Relaxed structures from a DFT study of an O vacancy near the interface of amorphous HfO2 on amorphous In3GaZn2O8

They can include metastable forms and reference structures, such as a clean host or a free molecule. Learned potentials proposed many of the starting structures, and made any amorphous part.

A reaction's end (Ga10HHf40In30O159Zn20, charge +1), relaxed in r2SCAN:
260
Lattice="11 0 0 0 11 0 0 0 26.6804" pbc="T T T"
O 4.332 5.756 0.326
In 1.714 9.26 0.257
O 5.063 0.014 0.504
Ga 0.83 4.086 0.745
O 3.464 8.272 0.723
In 9.627 1.834 0.947
O 10.502 5.4 0.905
Zn 5.062 1.877 1.074
O 0.392 7.794 1.122
O 7 5.305 1.42
Zn 6.894 7.393 1.421
O 7.41 9.664 1.477
O 8.843 7.344 1.575
In 9.608 9.388 1.789
O 0.579 2.613 1.912
O 0.695 10.222 1.899
In 1.883 0.961 1.969
O 1.935 5.059 1.978
In 4.859 9.513 1.952
In 3.652 6.517 2.114
Zn 7.219 0.425 2.276
In 8.877 5.268 2.336
O 3.57 2.166 2.415
Zn 5.908 4.121 2.431
Ga 0.723 6.46 2.401
O 9.236 0.406 2.465
O 6.429 2.282 2.486
O 9.15 3.206 2.766
O 5.382 7.616 2.761
O 3.125 10.421 2.929
Zn 3.017 3.807 3.282
O 2.104 7.345 3.294
O 4.598 5.022 3.461
O 5.774 10.72 3.532
O 10.501 5.918 3.665
In 1.534 9.257 3.693
Zn 4.231 0.867 3.83
Zn 7.741 2.457 3.941
O 10.261 9.084 3.891
In 10.989 3.39 3.995
O 7.888 5.612 4.245
O 0.691 1.282 4.271
In 9.951 0.127 4.5
In 5.775 6.564 4.658
In 9.24 7.37 4.679
O 1.854 3.949 4.784
O 8.004 0.697 4.894
O 7.283 8.084 4.879
In 6.639 9.938 5.292
O 3.503 1.36 5.498
O 7.041 3.101 5.662
O 9.781 3.636 5.666
O 3.841 6.903 5.654
O 1.862 9.322 5.753
Ga 8.089 4.654 5.867
In 1.536 1.136 6.234
In 2.622 5.252 6.214
O 4.761 9.717 6.328
O 6.32 5.505 6.381
O 10.643 0.033 6.521
Ga 3.374 8.468 6.495
O 9.896 7.921 6.571
Ga 4.28 0.425 6.891
In 7.661 1.434 6.885
Zn 5.512 3.575 6.873
Zn 0.315 9.165 6.946
O 7.504 10.361 7.16
O 5.611 1.545 7.451
O 3.839 4.213 7.497
O 8.814 5.318 7.47
O 1.02 5.501 7.472
In 10.572 3.953 7.686
O 2.766 0.293 7.908
O 0.845 2.222 7.936
Ga 9.142 7.056 7.967
O 9.049 2.28 8.115
Zn 6.4 6.043 8.184
O 2.896 8.064 8.233
In 10.285 0.532 8.586
O 6.368 4.036 8.833
O 7.532 7.576 8.802
O 0.528 9.729 8.835
Zn 1.513 6.68 8.948
In 7.094 9.753 9.069
Zn 2.18 1.881 9.315
O 10.418 6.98 9.313
Zn 5.488 1.287 9.453
In 4.344 4.42 9.545
In 2.633 9.749 9.482
O 9.099 9.93 9.72
O 5.036 10.309 9.664
O 7.335 1.019 9.845
In 8.019 3.228 9.806
O 10.045 4.181 9.812
O 5.314 6.411 9.84
O 4.027 2.4 9.881
O 2.69 5.592 10.209
Ga 10.566 8.743 10.216
O 10.44 1.134 10.546
O 1.448 7.946 10.63
O 2.39 0.404 10.733
Ga 9.805 5.847 10.791
In 7.049 6.962 11.001
In 3.781 7.158 11.084
O 1.671 2.931 11.18
O 8.025 5.16 11.196
O 6.604 9.07 11.327
O 9.138 7.603 11.367
In 8.632 0.422 11.493
In 10.62 2.982 11.585
Ga 5.038 10.204 11.608
O 3.551 9.105 11.676
Zn 0.828 0.362 11.838
O 8.515 2.607 11.826
In 3.532 1.96 11.922
H 7.34 9.459 11.855
O 10.973 9.608 11.997
O 4.072 4.082 12.084
In 2.036 4.779 12.087
O 10.892 5.202 12.179
O 5.411 0.948 12.256
O 5.463 6.761 12.551
In 1.468 8.308 12.737
Zn 8.042 4.132 12.938
In 9.294 8.803 13.114
O 10.853 1.462 13.155
O 2.657 6.56 13.165
Ga 5.003 5.103 13.261
O 2.622 0.996 13.566
O 5.237 9.934 13.697
O 6.363 4.009 13.808
O 10.803 7.478 13.842
O 1.254 3.916 13.962
Zn 5.905 8.094 13.986
O 7.778 7.807 14.08
Hf 6.182 0.633 14.266
O 9.197 4.59 14.408
Hf 10.989 5.57 14.379
Zn 3.357 10.365 14.354
Zn 9.829 0.708 14.726
Hf 1.202 2.03 14.695
O 2.268 8.755 14.665
O 4.333 5.32 15.001
O 8.021 0.465 15.106
O 5.02 1.989 15.139
Hf 3.145 7.007 15.365
O 0.505 10.927 15.376
Zn 8.289 6.747 15.555
O 10.423 2.416 15.656
O 4.907 8.018 15.652
Hf 5.77 3.947 15.803
O 1.494 5.915 15.834
O 9.99 5.965 16.241
O 5.883 10.87 16.211
O 2.431 2.364 16.269
O 7.446 2.774 16.294
O 3.124 10.711 16.296
Hf 9.228 3.86 16.416
O 6.94 5.473 16.362
Hf 1.364 9.73 16.692
Hf 4.282 1.216 16.937
O 7.614 7.965 17.034
Hf 7.744 0.908 17.223
Hf 5.791 8.973 17.203
O 2.505 7.853 17.281
O 4.631 3.439 17.376
O 10.79 8.306 17.359
O 0.106 4.122 17.576
O 9.44 10.707 17.556
Hf 0.625 6.427 17.653
Hf 1.984 3.341 17.93
O 9.178 2.086 18.207
O 8.588 4.657 18.185
O 5.962 1.324 18.33
Hf 7.066 6.058 18.341
Hf 9.024 8.835 18.305
O 5.292 7.44 18.419
O 4.476 9.969 18.51
O 7.212 10.059 18.499
O 1.262 10.697 18.459
O 3.335 1.915 18.711
O 2.156 5.212 18.712
O 0.852 2.155 19.113
Hf 10.44 0.588 19.194
O 5.957 4.871 19.345
Hf 10.006 3.693 19.421
Hf 3.585 8.189 19.383
Hf 5.231 3.048 19.464
O 10.652 5.891 19.484
O 8.337 7.221 19.472
O 1.464 7.749 19.73
O 9.986 9.54 19.949
Hf 5.895 10.751 20.037
Hf 2.467 0.7 20.114
O 6.804 2.483 20.529
Hf 1.498 5.805 20.638
O 3.602 6.613 20.648
O 4.498 1.065 20.736
O 9.786 1.961 20.674
O 8.676 4.53 20.707
O 2.69 9.737 20.73
O 5.058 9.078 20.894
O 0.595 0.212 20.988
O 0.447 4.014 21.024
O 4.246 3.722 21.134
Hf 9.274 6.365 21.134
Hf 0.674 9.101 21.184
O 7.321 10.683 21.384
O 2.264 1.948 21.727
O 0.078 7.004 21.865
Hf 7.485 3.516 22.017
Hf 0.268 2.162 22.078
O 8.014 7.629 22.086
Hf 4.374 5.521 22.215
O 6.388 5.224 22.385
O 2.236 5.657 22.527
Hf 3.886 9.155 22.59
Hf 4.133 2.175 22.652
Hf 8.184 9.543 22.667
O 1.94 8.586 22.808
O 10.201 9.416 22.777
O 4.177 0.052 23.111
O 8.838 5.365 23.068
O 6.177 2.381 23.258
O 8.91 2.615 23.265
O 4.78 7.388 23.265
O 4.02 4.078 23.622
O 0.582 0.688 23.712
O 0.431 3.269 23.807
Hf 7.247 6.601 23.802
Hf 1.34 6.887 23.827
O 8.606 10.928 24.249
O 7.254 8.659 24.265
Hf 9.722 4.219 24.541
O 3.204 1.854 24.555
Hf 7.519 1.71 24.674
Hf 10.498 10.259 24.684
O 6.125 0.2 24.914
O 10.92 5.922 24.894
O 3.728 9.214 24.853
O 5.746 5.812 24.997
O 2.791 6.321 25.047
O 0.574 8.514 25.233
Hf 4.118 0.134 25.256
Hf 1.165 1.907 25.256
O 8.033 3.523 25.47
O 8.398 6.272 25.483
Hf 3.851 4.327 25.597
Hf 4.475 7.397 25.594
Hf 7.271 9.904 26.081
O 10.841 0.572 26.192
O 10.59 3.131 26.193
O 9.277 9.157 26.212
O 2.16 3.518 26.278
Zn 6.754 4.695 26.296
O 5.284 3.162 26.354
Hf 10.02 7.122 26.351
O 2.379 0.322 26.504
O 7.925 0.974 26.633
O 6.03 8.303 26.563

A reaction's end (Ga10HHf40In30O159Zn20, charge +1), relaxed in r2SCAN:
260
Lattice="11 0 0 0 11 0 0 0 26.6804" pbc="T T T"
O 4.32 5.754 0.328
In 1.712 9.257 0.251
O 5.062 0.009 0.498
Ga 0.826 4.086 0.746
O 3.458 8.265 0.723
O 10.497 5.397 0.904
In 9.62 1.833 0.955
Zn 5.062 1.871 1.074
O 0.387 7.795 1.122
O 6.996 5.298 1.419
Zn 6.888 7.384 1.414
O 7.403 9.661 1.472
O 8.836 7.338 1.564
In 9.59 9.388 1.788
O 0.565 2.612 1.906
In 4.857 9.505 1.947
O 0.674 10.234 1.875
In 1.877 0.969 1.952
O 1.929 5.053 1.984
In 3.649 6.508 2.125
Zn 7.208 0.419 2.283
In 8.871 5.265 2.339
O 3.562 2.172 2.4
Zn 5.908 4.108 2.428
Ga 0.719 6.456 2.398
O 9.217 0.407 2.475
O 6.42 2.27 2.501
O 9.135 3.202 2.772
O 5.383 7.608 2.755
O 3.116 10.424 2.895
Zn 3.018 3.798 3.302
O 2.095 7.351 3.285
O 4.601 5.01 3.457
O 5.77 10.708 3.529
In 1.509 9.267 3.647
O 10.497 5.915 3.663
Zn 4.229 0.862 3.807
O 10.241 9.084 3.878
Zn 7.732 2.446 3.965
In 10.98 3.397 3.993
O 0.667 1.288 4.257
O 7.889 5.607 4.251
In 9.935 0.124 4.506
In 5.79 6.552 4.655
In 9.245 7.366 4.69
O 1.845 3.952 4.794
O 7.989 0.681 4.933
O 7.29 8.084 4.875
In 6.633 9.93 5.302
O 3.487 1.395 5.455
O 3.839 6.897 5.589
O 7.04 3.096 5.685
O 9.78 3.635 5.668
O 1.848 9.373 5.688
Ga 8.093 4.649 5.879
In 1.52 1.16 6.207
In 2.614 5.267 6.22
O 4.725 9.742 6.265
O 6.336 5.514 6.394
Ga 3.354 8.479 6.385
O 10.638 0.034 6.517
O 9.938 7.917 6.57
Ga 4.259 0.449 6.838
In 7.617 1.414 6.927
Zn 5.507 3.6 6.886
Zn 0.352 9.173 6.937
O 7.396 10.349 7.218
O 5.565 1.564 7.453
O 3.84 4.249 7.508
O 8.846 5.323 7.471
O 1.022 5.504 7.494
In 10.571 3.957 7.69
O 2.746 0.325 7.861
O 0.826 2.225 7.929
Ga 9.215 7.044 7.976
O 9.019 2.292 8.121
O 2.828 8.089 8.09
Zn 6.431 6.049 8.208
In 10.277 0.56 8.564
O 6.36 4.07 8.849
O 7.595 7.551 8.788
O 0.511 9.726 8.836
Zn 1.602 6.703 8.952
In 7.019 9.699 9.136
Zn 2.169 1.899 9.307
O 10.521 7.029 9.35
Zn 5.418 1.249 9.441
In 2.651 9.769 9.393
In 4.343 4.452 9.565
O 9.053 9.99 9.653
O 4.897 10.289 9.709
In 7.992 3.233 9.824
O 10.019 4.2 9.816
O 7.264 1.052 9.859
O 4.005 2.419 9.872
O 5.3 6.471 9.854
Ga 10.435 8.809 10.141
O 2.713 5.604 10.243
O 10.386 1.139 10.532
O 1.896 8.06 10.62
O 2.381 0.382 10.713
Ga 9.8 5.855 10.8
In 7.042 7.06 10.995
O 1.659 2.924 11.17
O 8.003 5.217 11.207
In 3.826 7.252 11.15
O 9.146 7.615 11.325
O 6.68 9.123 11.264
In 8.539 0.39 11.47
In 10.611 2.977 11.578
Zn 0.783 0.338 11.747
Ga 5.166 10.154 11.651
O 8.51 2.619 11.842
O 0.027 9.529 11.845
In 3.516 1.919 11.897
O 4.078 4.061 12.089
In 2.055 4.772 12.081
O 10.908 5.213 12.169
O 3.728 9.115 12.201
O 5.425 0.96 12.276
O 5.534 6.741 12.618
In 1.522 8.345 12.741
Zn 8.05 4.176 12.916
In 9.262 8.885 12.984
O 10.927 1.447 13.126
Ga 5.042 5.064 13.245
O 2.621 6.545 13.229
O 2.67 0.999 13.589
O 6.366 3.887 13.768
O 10.791 7.516 13.781
O 5.446 10.07 13.875
O 1.263 3.929 13.965
Zn 5.95 8.163 13.952
Hf 6.199 0.825 14.242
O 7.849 8.15 14.29
Zn 3.445 10.302 14.26
O 9.207 4.648 14.379
Hf 0.016 5.62 14.353
Zn 9.91 0.715 14.656
Hf 1.261 2.038 14.676
O 2.245 8.753 14.725
O 4.381 5.296 14.999
O 8.136 0.144 15.117
O 4.924 2.016 15.135
H 8.083 10.165 15.069
Hf 3.161 6.997 15.35
O 0.547 10.957 15.397
Zn 8.343 6.816 15.547
O 10.397 2.41 15.596
O 4.918 8.029 15.624
Hf 5.78 3.934 15.773
O 1.505 5.926 15.844
O 7.474 2.584 16.096
O 10.004 5.975 16.234
O 2.439 2.379 16.29
O 7.035 5.406 16.301
O 3.188 10.704 16.261
O 5.973 10.988 16.268
Hf 9.216 3.863 16.361
Hf 1.426 9.737 16.664
Hf 4.297 1.215 16.959
O 7.593 7.952 17.058
Hf 5.769 8.998 17.186
Hf 7.721 0.894 17.338
O 2.529 7.846 17.303
O 4.753 3.402 17.384
O 10.796 8.314 17.359
O 0.068 4.093 17.552
O 9.421 10.689 17.588
Hf 0.63 6.443 17.651
Hf 1.934 3.329 17.941
O 9.151 2.07 18.238
O 8.55 4.599 18.156
Hf 7.066 6.053 18.308
Hf 9.028 8.812 18.317
O 5.986 1.325 18.419
O 5.285 7.454 18.388
O 4.469 9.985 18.507
O 7.202 10.033 18.53
O 1.285 10.698 18.456
O 3.338 1.945 18.723
O 2.142 5.194 18.706
O 0.832 2.14 19.118
Hf 10.449 0.562 19.208
O 5.941 4.91 19.343
Hf 9.981 3.677 19.415
Hf 3.571 8.177 19.367
Hf 5.239 3.072 19.488
O 10.638 5.876 19.467
O 8.326 7.187 19.463
O 1.45 7.735 19.724
O 9.983 9.515 19.963
Hf 2.476 0.693 20.111
Hf 5.885 10.73 20.065
O 6.804 2.534 20.56
Hf 1.486 5.791 20.634
O 3.59 6.604 20.634
O 9.787 1.94 20.678
O 8.667 4.523 20.698
O 2.691 9.722 20.725
O 4.497 1.059 20.751
O 5.055 9.06 20.899
O 0.602 0.195 20.988
O 0.436 4.005 21.017
O 4.228 3.728 21.14
Hf 9.266 6.354 21.132
Hf 0.676 9.086 21.188
O 7.325 10.693 21.395
O 2.26 1.942 21.723
O 0.071 6.992 21.86
Hf 0.266 2.155 22.08
Hf 7.488 3.542 22.055
O 8.017 7.625 22.083
Hf 4.361 5.526 22.215
O 6.373 5.238 22.391
O 2.226 5.653 22.523
Hf 3.879 9.15 22.593
Hf 4.13 2.176 22.656
Hf 8.189 9.54 22.667
O 1.934 8.578 22.809
O 10.204 9.41 22.781
O 4.172 0.047 23.113
O 8.82 5.346 23.062
O 6.173 2.389 23.269
O 8.916 2.608 23.275
O 4.768 7.387 23.268
O 4.014 4.081 23.624
O 0.58 0.686 23.71
O 0.432 3.269 23.804
Hf 7.237 6.605 23.806
Hf 1.334 6.88 23.829
O 8.604 10.923 24.248
O 7.248 8.66 24.259
Hf 9.721 4.213 24.547
O 3.202 1.855 24.554
Hf 7.518 1.706 24.677
Hf 10.495 10.258 24.687
O 6.122 0.198 24.909
O 10.912 5.919 24.892
O 3.717 9.211 24.856
O 5.741 5.814 25.003
O 2.782 6.314 25.046
O 0.569 8.51 25.232
Hf 4.114 0.132 25.254
Hf 1.16 1.907 25.255
O 8.025 3.524 25.466
O 8.395 6.274 25.476
Hf 3.846 4.323 25.6
Hf 4.464 7.394 25.601
Hf 7.263 9.903 26.078
O 10.832 0.576 26.188
O 10.584 3.129 26.191
O 9.271 9.156 26.209
O 2.154 3.515 26.279
Zn 6.747 4.691 26.295
O 5.281 3.159 26.356
Hf 10.013 7.122 26.352
O 2.372 0.322 26.494
O 7.921 0.973 26.633
O 6.026 8.299 26.556

A reaction's end (Ga10HHf40In30O159Zn20, charge +1), relaxed in r2SCAN:
260
Lattice="11 0 0 0 11 0 0 0 26.6804" pbc="T T T"
In 1.71 9.262 0.238
O 4.323 5.773 0.32
O 5.075 0.009 0.486
Ga 0.82 4.092 0.74
O 3.457 8.275 0.719
In 9.619 1.834 0.947
O 10.495 5.407 0.904
Zn 5.08 1.871 1.056
O 0.389 7.798 1.115
O 7 5.301 1.415
Zn 6.888 7.387 1.413
O 7.402 9.672 1.475
O 8.835 7.343 1.568
In 9.589 9.391 1.783
In 1.885 0.966 1.923
O 0.573 2.613 1.906
In 4.862 9.504 1.935
O 0.673 10.236 1.867
O 1.933 5.061 1.97
In 3.652 6.517 2.121
Zn 7.21 0.416 2.3
In 8.874 5.261 2.334
O 3.57 2.166 2.38
Zn 5.911 4.101 2.409
Ga 0.718 6.458 2.392
O 9.222 0.409 2.478
O 6.416 2.26 2.513
O 9.135 3.195 2.765
O 5.386 7.609 2.765
O 3.118 10.425 2.88
Zn 3.016 3.801 3.255
O 2.094 7.352 3.283
O 4.605 5.003 3.445
O 5.762 10.696 3.536
In 1.512 9.272 3.636
O 10.501 5.904 3.661
Zn 4.227 0.867 3.79
O 10.244 9.068 3.876
Zn 7.742 2.434 3.967
In 10.982 3.361 3.988
O 0.666 1.255 4.266
O 7.894 5.575 4.256
In 9.933 0.099 4.51
In 5.798 6.517 4.659
In 9.257 7.346 4.692
O 1.854 3.918 4.759
O 7.985 0.647 4.929
O 7.299 8.05 4.885
In 6.619 9.892 5.29
O 3.487 1.351 5.459
O 3.839 6.849 5.596
O 7.034 3.061 5.693
O 9.768 3.558 5.662
O 1.86 9.368 5.682
Ga 8.095 4.611 5.878
In 1.524 1.084 6.207
In 2.627 5.197 6.2
O 4.724 9.681 6.292
O 6.349 5.481 6.407
Ga 3.338 8.428 6.382
O 10.64 10.97 6.524
O 9.983 7.848 6.575
Ga 4.268 0.403 6.829
In 7.62 1.373 6.915
Zn 5.52 3.57 6.917
Zn 0.383 9.116 6.957
O 7.372 10.307 7.211
O 5.57 1.518 7.458
O 3.848 4.223 7.529
O 8.871 5.253 7.473
O 1.022 5.393 7.465
In 10.556 3.867 7.694
O 2.767 0.287 7.875
O 0.822 2.15 7.934
Ga 9.281 6.959 7.983
O 2.754 8.041 8.079
O 9.002 2.214 8.153
Zn 6.457 5.996 8.231
In 10.294 0.5 8.567
O 7.66 7.468 8.785
O 6.362 4.013 8.875
Zn 1.64 6.589 8.892
O 0.528 9.654 8.864
In 7.032 9.592 9.103
Zn 2.158 1.868 9.331
Zn 5.408 1.202 9.428
O 10.621 6.959 9.357
In 2.678 9.745 9.389
In 4.336 4.428 9.591
O 9.05 9.952 9.608
O 10.001 4.126 9.828
O 4.888 10.246 9.778
O 7.226 0.985 9.95
O 4.005 2.377 9.881
In 7.976 3.147 9.871
O 5.319 6.432 9.861
Ga 10.382 8.745 10.125
O 2.698 5.616 10.273
O 10.399 1.076 10.538
O 2.377 0.333 10.749
Ga 9.803 5.771 10.812
O 2.226 8.236 10.838
O 1.647 2.894 11.149
In 7.067 6.952 11.051
O 6.741 9.037 11.184
O 8.007 5.104 11.267
In 3.906 7.176 11.3
O 9.165 7.536 11.265
In 8.588 0.293 11.479
In 10.606 2.904 11.607
Ga 5.323 10.154 11.659
Zn 0.769 0.24 11.773
O 0.006 9.427 11.803
In 3.486 1.846 11.902
O 8.496 2.511 11.894
O 4.069 3.969 12.089
In 2.052 4.72 12.097
O 10.899 5.139 12.185
O 5.352 0.875 12.462
O 5.52 6.527 12.586
O 4.212 9.104 12.713
In 1.383 8.211 12.787
Zn 8.002 4.064 12.98
In 9.162 8.806 12.986
O 10.916 1.38 13.136
O 2.629 6.517 13.207
Ga 5.07 4.871 13.288
O 2.643 0.968 13.603
O 10.691 7.412 13.776
Zn 5.812 8.136 13.822
O 6.436 10.122 13.843
O 6.32 3.602 13.883
O 7.717 7.671 13.943
O 1.274 3.891 13.967
Zn 3.296 10.229 14.173
Hf 6.279 1.149 14.34
H 7.241 9.907 14.333
O 9.143 4.579 14.415
Hf 10.96 5.533 14.374
Zn 9.86 0.672 14.69
Hf 1.217 2.004 14.706
O 2.112 8.677 14.715
O 4.358 5.287 14.969
O 8.079 0.679 15.175
O 4.84 2.083 15.349
Hf 3.139 6.998 15.353
O 0.515 10.934 15.396
Zn 8.242 6.74 15.492
O 4.873 8.114 15.544
O 10.429 2.457 15.609
O 1.485 5.906 15.818
Hf 5.62 3.979 15.988
O 5.93 0.02 16.229
O 9.963 5.958 16.219
O 3.191 10.565 16.158
O 2.371 2.234 16.347
O 7.341 2.826 16.353
Hf 9.212 3.849 16.423
O 6.861 5.522 16.36
Hf 1.367 9.702 16.67
Hf 4.183 1.062 17.002
O 7.611 8.05 16.955
Hf 5.778 9.046 17.11
Hf 7.718 0.949 17.262
O 2.521 7.838 17.284
O 10.789 8.317 17.336
O 4.388 3.68 17.506
O 0.127 4.151 17.572
Hf 0.602 6.413 17.629
O 9.438 10.755 17.56
Hf 2.055 3.374 17.936
O 9.205 2.155 18.164
O 8.587 4.713 18.169
Hf 7.061 6.114 18.318
Hf 9.022 8.879 18.272
O 5.926 1.402 18.363
O 5.295 7.534 18.36
O 4.452 10.078 18.443
O 1.307 10.729 18.427
O 7.193 10.107 18.483
O 3.351 1.921 18.747
O 2.123 5.271 18.721
O 0.89 2.196 19.127
Hf 10.475 0.632 19.159
O 5.98 4.91 19.324
Hf 10.019 3.739 19.407
O 8.332 7.28 19.445
Hf 3.577 8.232 19.355
Hf 5.206 3.096 19.49
O 10.636 5.933 19.481
O 1.46 7.797 19.738
O 10.002 9.578 19.915
Hf 5.893 10.803 20.025
Hf 2.466 0.738 20.144
O 6.794 2.537 20.544
O 9.787 1.993 20.637
Hf 1.486 5.853 20.626
O 3.613 6.667 20.629
O 8.675 4.566 20.695
O 2.686 9.77 20.726
O 4.5 1.103 20.77
O 5.043 9.125 20.846
O 0.588 0.246 20.979
O 0.436 4.054 21.027
O 4.218 3.766 21.137
Hf 9.261 6.404 21.114
Hf 0.662 9.135 21.173
O 7.31 10.717 21.38
O 2.254 1.983 21.753
O 0.061 7.037 21.862
Hf 7.491 3.561 22.021
Hf 0.249 2.2 22.066
O 7.996 7.658 22.074
Hf 4.361 5.565 22.212
O 6.374 5.257 22.378
O 2.235 5.701 22.512
Hf 3.878 9.18 22.567
Hf 4.131 2.208 22.661
Hf 8.17 9.571 22.66
O 1.933 8.617 22.802
O 10.184 9.444 22.765
O 4.162 0.069 23.11
O 8.826 5.388 23.061
O 4.782 7.423 23.247
O 6.177 2.417 23.261
O 8.922 2.636 23.25
O 4.015 4.114 23.621
O 0.568 0.712 23.701
O 0.43 3.297 23.804
Hf 7.238 6.627 23.794
Hf 1.33 6.918 23.819
O 8.6 10.949 24.242
O 7.246 8.683 24.263
Hf 9.719 4.242 24.534
O 3.208 1.881 24.56
Hf 7.519 1.73 24.661
Hf 10.489 10.281 24.674
O 3.718 9.227 24.848
O 6.121 0.223 24.899
O 10.913 5.945 24.889
O 5.739 5.838 24.99
O 2.782 6.344 25.037
Hf 4.113 0.146 25.244
Hf 1.155 1.929 25.241
O 0.562 8.534 25.223
O 8.027 3.543 25.453
O 8.389 6.287 25.478
Hf 3.844 4.342 25.597
Hf 4.465 7.415 25.59
Hf 7.256 9.926 26.078
O 10.835 0.592 26.182
O 10.579 3.143 26.188
O 9.266 9.173 26.208
O 2.152 3.532 26.274
Zn 6.753 4.719 26.28
Hf 10.008 7.137 26.348
O 5.282 3.187 26.364
O 2.374 0.328 26.486
O 7.917 0.991 26.626
O 6.022 8.316 26.565
